Relaxed crystal structures

TbMo2SbO9 (C2/c), relaxed in r2SCAN:
{"group": "C2/c", "cell": {"a": 12.93, "b": 14.144, "c": 10.739, "beta": 123.87}, "sites": [["Tb", "4e", 0, 0.1257, 0.25], ["Tb", "4e", 0, 0.6715, 0.25], ["Mo", "8f", 0.1534, 0.1064, 0.0267], ["Mo", "8f", 0.2464, 0.1882, 0.6959], ["Sb", "8f", 0.135, 0.4826, 0.5348], ["O", "8f", 0.0183, 0.4419, 0.6011], ["O", "8f", 0.0806, 0.0147, 0.899], ["O", "8f", 0.0835, 0.2137, 0.9349], ["O", "8f", 0.1183, 0.2623, 0.2736], ["O", "8f", 0.1349, 0.0878, 0.1759], ["O", "8f", 0.1402, 0.1647, 0.5055], ["O", "8f", 0.1789, 0.2689, 0.7549], ["O", "8f", 0.1877, 0.4086, 0.9234], ["O", "8f", 0.2124, 0.4225, 0.2007]]}

Tl2MoO6 (P321), relaxed in r2SCAN:
{"group": "P321", "cell": {"a": 9.095, "c": 4.984}, "sites": [["Tl", "3e", 0.3849, 0, 0], ["Tl", "3f", 0.7211, 0, 0.5], ["Mo", "1a", 0, 0, 0], ["Mo", "2d", "1/3", "2/3", 0.4975], ["O", "6g", 0.127, 0.9291, 0.7828], ["O", "6g", 0.3982, 0.5342, 0.7204], ["O", "6g", 0.2426, 0.7751, 0.2803]]}

Tl2MoO6 (C2/c), relaxed in r2SCAN:
{"group": "C2/c", "cell": {"a": 17.373, "b": 10.82, "c": 5.542, "beta": 114.12}, "sites": [["Tl", "4e", 0, 0.1074, 0.25], ["Tl", "4e", 0, 0.6343, 0.25], ["Tl", "8f", 0.1602, 0.125, 0.9045], ["Mo", "8f", 0.1577, 0.3762, 0.4657], ["O", "8f", 0.1133, 0.2849, 0.1796], ["O", "8f", 0.0659, 0.2402, 0.5909], ["O", "8f", 0.0794, 0.4759, 0.5005], ["O", "8f", 0.2328, 0.4727, 0.4225], ["O", "8f", 0.2253, 0.2851, 0.7489], ["O", "8f", 0.091, -0.0205, 0.5871]]}

Tl2MoO6 (I41/acd), relaxed in r2SCAN:
{"group": "I4_1/acd", "origin": 2, "cell": {"a": 5.742, "c": 30.275}, "sites": [["Tl", "16d", 0, 0.25, 0.2162], ["Mo", "8a", 0, 0.25, 0.375], ["O", "16e", 0.2402, 0, 0.25], ["O", "32g", 0.2373, 0.3052, 0.3393]]}

Tl8Mo3O20(SeO4) (P1), relaxed in r2SCAN:
{"group": "P1", "cell": {"a": 10.151, "b": 10.338, "c": 5.54, "alpha": 110.6, "beta": 110.7, "gamma": 64.19}, "sites": [["Tl", "1a", 0.8926, 0.1074, 0.25], ["Tl", "1a", 0.1047, 0.8935, 0.7378], ["Tl", "1a", 0.3652, 0.6364, 0.2311], ["Tl", "1a", 0.6321, 0.3677, 0.7575], ["Tl", "1a", 0.0319, 0.2852, 0.9049], ["Tl", "1a", 0.7131, 0.9651, 0.5964], ["Tl", "1a", 0.9559, 0.7185, 0.0814], ["Tl", "1a", 0.2848, 0.0344, 0.3978], ["Se", "1a", 0.7793, 0.5487, 0.4375], ["Mo", "1a", 0.4676, 0.2268, 0.0258], ["Mo", "1a", 0.2175, 0.4717, 0.5004], ["Mo", "1a", 0.5325, 0.7889, 0.9517], ["O", "1a", 0.823, 0.4039, 0.1903], ["O", "1a", 0.5893, 0.1774, 0.319], ["O", "1a", 0.1695, 0.5978, 0.7914], ["O", "1a", 0.3942, 0.8319, 0.6627], ["O", "1a", 0.8268, 0.2831, 0.6112], ["O", "1a", 0.6914, 0.172, 0.9164], ["O", "1a", 0.1704, 0.6955, 0.3882], ["O", "1a", 0.3041, 0.825, 0.0741], ["O", "1a", 0.6193, 0.5676, 0.4873], ["O", "1a", 0.4564, 0.4025, 0.9898], ["O", "1a", 0.3993, 0.458, 0.4813], ["O", "1a", 0.5547, 0.6109, -0.0341], ["O", "1a", 0.7673, 0.7, 0.3781], ["O", "1a", 0.2852, 0.2615, 0.0456], ["O", "1a", 0.2454, 0.2994, 0.5361], ["O", "1a", 0.6975, 0.7878, 0.9116], ["O", "1a", 0.9181, 0.5206, 0.7073], ["O", "1a", 0.4828, 0.066, 0.7489], ["O", "1a", 0.0539, 0.4933, 0.2123], ["O", "1a", 0.509, 0.9403, 0.2514], ["O", "1a", 0.1127, 0.0721, 0.5862], ["O", "1a", 0.9296, 0.8885, 0.9054], ["O", "1a", 0.8846, 0.9309, 0.4059], ["O", "1a", 0.0716, 0.1103, 0.086]]}

Tl2MoO6 (P2/c), relaxed in r2SCAN:
{"group": "P2/c", "cell": {"a": 7.36, "b": 5.918, "c": 11.549, "beta": 107.25}, "sites": [["Tl", "2e", 0, 0.7745, 0.25], ["Tl", "2f", 0.5, 0.6947, 0.25], ["Tl", "4g", 0.1733, 0.2841, 0.0878], ["Mo", "4g", 0.33, 0.1788, 0.4173], ["O", "4g", 0.1574, 0.3717, 0.4349], ["O", "4g", 0.5016, 0.3615, 0.3879], ["O", "4g", 0.2298, 0.0668, 0.2592], ["O", "4g", 0.4563, 0.1009, 0.5801], ["O", "4g", 0.1431, -0.0966, 0.4342], ["O", "4g", 0.2117, 0.5755, 0.198]]}

Tl2MoO6 (Aea2), relaxed in r2SCAN:
{"group": "Aea2", "cell": {"a": 5.291, "b": 16.01, "c": 5.699}, "sites": [["Tl", "8b", 0.0349, 0.1814, 0], ["Mo", "4a", 0, 0, 0.3856], ["O", "8b", 0.1642, 0.0958, 0.2846], ["O", "8b", 0.2316, 0.4562, 0.069], ["O", "8b", 0.2364, 0.2706, 0.2535]]}
